Relaxed structures from a DFT study of these cases:
- pseudomorphic Pd on bare cubic TaN(100)
- Pd (Fm-3m)

They can include metastable forms and reference structures, such as a clean host or a free molecule. Learned potentials proposed many of the starting structures, and made any amorphous part.

Whole layers (N3PdTa3), relaxed in r2SCAN+rVV10 with the first 2 atoms held:
7
Lattice="3.1022 0 0 0 3.1022 0 0 0 26.5" pbc="T T F"
Ta 0 0 2
N 1.551 1.551 2
Ta 1.551 1.551 4.131
N 0 0 4.257
N 1.551 1.551 6.269
Ta 0 0 6.907
Pd 1.551 1.551 8.718

Whole layers (N3PdTa3), relaxed in r2SCAN+rVV10 with the first 2 atoms held:
7
Lattice="3.1022 0 0 0 3.1022 0 0 0 26.5" pbc="T T F"
Ta 0 0 2
N 1.551 1.551 2
Ta 1.551 1.551 4.119
N 0 0 4.238
N 1.551 1.551 6.323
Ta 0 0 6.631
Pd 0 0 8.974

Whole layers (N3PdTa3), relaxed in r2SCAN+rVV10 with the first 2 atoms held:
7
Lattice="3.1022 0 0 0 3.1022 0 0 0 26.5" pbc="T T F"
Ta 0 0 2
N 1.551 1.551 2
Ta 1.551 1.551 4.131
N 0 0 4.252
N 1.551 1.551 6.274
Ta 0 0 6.834
Pd 0 1.551 8.882

Whole layers (N3PdTa3), relaxed in PBEsol with the first 2 atoms held:
7
Lattice="3.1022 0 0 0 3.1022 0 0 0 26.5" pbc="T T F"
Ta 0 0 2
N 1.551 1.551 2
Ta 1.551 1.551 4.119
N 0 0 4.246
N 1.551 1.551 6.263
Ta 0 0 6.833
Pd 1.551 1.551 8.632

Whole layers (N3PdTa3), relaxed in rev-vdW-DF2 with the first 2 atoms held:
7
Lattice="3.1022 0 0 0 3.1022 0 0 0 26.5" pbc="T T F"
Ta 0 0 2
N 1.551 1.551 2
Ta 1.551 1.551 4.148
N 0 0 4.253
N 1.551 1.551 6.3
Ta 0 0 6.941
Pd 1.551 1.551 8.77

Whole layers (N3PdTa3), relaxed in RPBE with the first 2 atoms held:
7
Lattice="3.1022 0 0 0 3.1022 0 0 0 26.5" pbc="T T F"
Ta 0 0 2
N 1.551 1.551 2
N 0 0 4.229
Ta 1.551 1.551 4.179
N 1.551 1.551 6.36
Ta 0 0 7.076
Pd 1.551 1.551 8.936

Whole layers (N3Pd2Ta3), relaxed in r2SCAN+rVV10 with the first 2 atoms held:
8
Lattice="3.1022 0 0 0 3.1022 0 0 0 26.5" pbc="T T F"
Ta 0 0 2
N 1.551 1.551 2
Ta 1.551 1.551 4.262
N 0 0 4.863
N 1.551 1.551 6.581
Ta 0 0 6.968
Pd 1.551 1.551 8.758
Pd 0 0 10.401

Whole layers (N3Pd2Ta3), relaxed in r2SCAN+rVV10 with the first 2 atoms held:
8
Lattice="3.1022 0 0 0 3.1022 0 0 0 26.5" pbc="T T F"
Ta 0 0 2
N 1.551 1.551 2
Ta 1.551 1.551 4.128
N 0 0 4.279
N 1.551 1.551 6.283
Ta 0 0 6.785
Pd 0 1.551 8.864
Pd 1.551 0 10.476

Whole layers (N3Pd2Ta3), relaxed in r2SCAN+rVV10 with the first 2 atoms held:
8
Lattice="3.1022 0 0 0 3.1022 0 0 0 26.5" pbc="T T F"
Ta 0 0 2
N 1.551 1.551 2
Ta 1.551 1.551 4.113
N 0 0 4.256
N 1.551 1.551 6.316
Ta 0 0 6.642
Pd 0 0 8.967
Pd 1.551 1.551 10.532

Whole layers (N3Pd2Ta3), relaxed in PBEsol with the first 2 atoms held:
8
Lattice="3.1022 0 0 0 3.1022 0 0 0 26.5" pbc="T T F"
Ta 0 0 2
N 1.551 1.551 2
Ta 1.551 1.551 4.232
N 0 0 4.802
N 1.551 1.551 6.535
Ta 0 0 6.906
Pd 1.551 1.551 8.677
Pd 0 0 10.296

Whole layers (N3Pd2Ta3), relaxed in PBEsol with the first 2 atoms held:
8
Lattice="3.1022 0 0 0 3.1022 0 0 0 26.5" pbc="T T F"
Ta 0 0 2
N 1.551 1.551 2
Ta 1.916 1.913 4.189
N 0.366 0.363 4.675
N 1.898 1.895 6.434
Ta 0.336 0.333 6.799
Pd 1.873 1.87 8.569
Pd 0.329 0.327 10.183

Whole layers (N3Pd2Ta3), relaxed in rev-vdW-DF2 with the first 2 atoms held:
8
Lattice="3.1022 0 0 0 3.1022 0 0 0 26.5" pbc="T T F"
Ta 0 0 2
N 1.551 1.551 2
Ta 1.551 1.551 4.262
N 0 0 4.862
N 1.551 1.551 6.597
Ta 0 0 6.98
Pd 1.551 1.551 8.787
Pd 0 0 10.467

Whole layers (N3Pd2Ta3), relaxed in rev-vdW-DF2 with the first 2 atoms held:
8
Lattice="3.1022 0 0 0 3.1022 0 0 0 26.5" pbc="T T F"
Ta 0 0 2
N 1.551 1.551 2
Ta 1.912 1.917 4.243
N 0.361 0.365 4.782
N 1.9 1.903 6.531
Ta 0.339 0.343 6.911
Pd 1.876 1.88 8.718
Pd 0.332 0.334 10.395

Whole layers (N3Pd2Ta3), relaxed in RPBE with the first 2 atoms held:
8
Lattice="3.1022 0 0 0 3.1022 0 0 0 26.5" pbc="T T F"
Ta 0 0 2
N 1.551 1.551 2
Ta 1.551 1.551 4.293
N 0 0 4.931
N 1.551 1.551 6.696
Ta 0 0 7.07
Pd 1.551 1.551 8.929
Pd 0 0 10.691

Whole layers (N3Pd2Ta3), relaxed in RPBE with the first 2 atoms held:
8
Lattice="3.1022 0 0 0 3.1022 0 0 0 26.5" pbc="T T F"
Ta 0 0 2
N 1.551 1.551 2
Ta 1.876 1.876 4.287
N 0.32 0.321 4.877
N 1.864 1.865 6.642
Ta 0.305 0.307 7.023
Pd 1.845 1.847 8.879
Pd 0.299 0.301 10.638

Whole layers (N3Pd2Ta3), relaxed in r2SCAN+rVV10 with the first 2 atoms held:
8
Lattice="3.1022 0 0 0 3.1022 0 0 0 26.5" pbc="T T F"
Ta 0 0 2
N 1.551 1.551 2
Ta 1.961 1.956 4.213
N 0.415 0.409 4.721
N 1.953 1.947 6.468
Ta 0.39 0.384 6.853
Pd 1.924 1.914 8.641
Pd 0.38 0.373 10.278

Whole layers (N3Pd3Ta3), relaxed in r2SCAN+rVV10 with the first 2 atoms held:
9
Lattice="3.1022 0 0 0 3.1022 0 0 0 26.5" pbc="T T F"
Ta 0 0 2
N 1.551 1.551 2
Ta 1.551 1.551 4.245
N 0 0 4.845
N 1.551 1.551 6.585
Ta 0 0 6.943
Pd 1.551 1.551 8.745
Pd 0 0 10.372
Pd 1.551 1.551 11.878

Whole layers (N3Pd3Ta3), relaxed in r2SCAN+rVV10 with the first 2 atoms held:
9
Lattice="3.1022 0 0 0 3.1022 0 0 0 26.5" pbc="T T F"
Ta 0 0 2
N 1.551 1.551 2
Ta 1.548 1.548 4.115
N 3.099 3.099 4.246
N 1.548 1.548 6.324
Ta 3.1 3.1 6.665
Pd 0.001 0.001 9
Pd 1.552 1.552 10.535
Pd 0.001 0.001 12.084

Whole layers (N3Pd3Ta3), relaxed in r2SCAN+rVV10 with the first 2 atoms held:
9
Lattice="3.1022 0 0 0 3.1022 0 0 0 26.5" pbc="T T F"
Ta 0 0 2
N 1.551 1.551 2
Ta 1.947 1.155 4.204
N 0.393 2.709 4.726
N 1.931 1.17 6.487
Ta 0.371 2.73 6.843
Pd 1.915 1.187 8.643
Pd 0.367 2.735 10.27
Pd 1.92 1.182 11.776

Whole layers (N3Pd3Ta3), relaxed in PBEsol with the first 2 atoms held:
9
Lattice="3.1022 0 0 0 3.1022 0 0 0 26.5" pbc="T T F"
Ta 0 0 2
N 1.551 1.551 2
Ta 1.551 1.551 4.213
N 0 0 4.771
N 1.551 1.551 6.526
Ta 0 0 6.873
Pd 1.551 1.551 8.661
Pd 0 0 10.266
Pd 1.551 1.551 11.741

Whole layers (N3Pd3Ta3), relaxed in PBEsol with the first 2 atoms held:
9
Lattice="3.1022 0 0 0 3.1022 0 0 0 26.5" pbc="T T F"
Ta 0 0 2
N 1.551 1.551 2
Ta 1.895 1.895 4.181
N 0.339 0.34 4.677
N 1.873 1.874 6.45
Ta 0.314 0.315 6.791
Pd 1.861 1.863 8.581
Pd 0.31 0.313 10.186
Pd 1.862 1.866 11.661

Whole layers (N3Pd3Ta3), relaxed in rev-vdW-DF2 with the first 2 atoms held:
9
Lattice="3.1022 0 0 0 3.1022 0 0 0 26.5" pbc="T T F"
Ta 0 0 2
N 1.551 1.551 2
Ta 1.551 1.551 4.249
N 0 0 4.841
N 1.551 1.551 6.595
Ta 0 0 6.957
Pd 1.551 1.551 8.778
Pd 0 0 10.453
Pd 1.551 1.551 11.996

Whole layers (N3Pd3Ta3), relaxed in rev-vdW-DF2 with the first 2 atoms held:
9
Lattice="3.1022 0 0 0 3.1022 0 0 0 26.5" pbc="T T F"
Ta 0 0 2
N 1.551 1.551 2
Ta 1.9 1.899 4.23
N 0.345 0.344 4.768
N 1.885 1.884 6.533
Ta 0.326 0.325 6.893
Pd 1.868 1.866 8.713
Pd 0.319 0.318 10.388
Pd 1.872 1.871 11.93

Whole layers (N3Pd3Ta3), relaxed in RPBE with the first 2 atoms held:
9
Lattice="3.1022 0 0 0 3.1022 0 0 0 26.5" pbc="T T F"
Ta 0 0 2
N 1.551 1.551 2
Ta 1.551 1.551 4.283
N 0 0 4.918
N 1.551 1.551 6.699
Ta 0 0 7.055
Pd 1.551 1.551 8.925
Pd 0 0 10.701
Pd 1.551 1.551 12.336

Whole layers (N3Pd3Ta3), relaxed in RPBE with the first 2 atoms held:
9
Lattice="3.1022 0 0 0 3.1022 0 0 0 26.5" pbc="T T F"
Ta 0 0 2
N 1.551 1.551 2
Ta 1.867 1.868 4.276
N 0.31 0.311 4.864
N 1.856 1.857 6.644
Ta 0.297 0.298 7.007
Pd 1.839 1.844 8.875
Pd 0.293 0.297 10.651
Pd 1.846 1.85 12.288

Whole layers (N3Pd3Ta3), relaxed in r2SCAN+rVV10 with the first 2 atoms held:
9
Lattice="3.1022 0 0 0 3.1022 0 0 0 26.5" pbc="T T F"
Ta 0 0 2
N 1.551 1.551 2
Ta 1.943 1.947 4.205
N 0.389 0.393 4.727
N 1.927 1.931 6.489
Ta 0.367 0.371 6.844
Pd 1.91 1.916 8.646
Pd 0.362 0.367 10.273
Pd 1.915 1.92 11.78
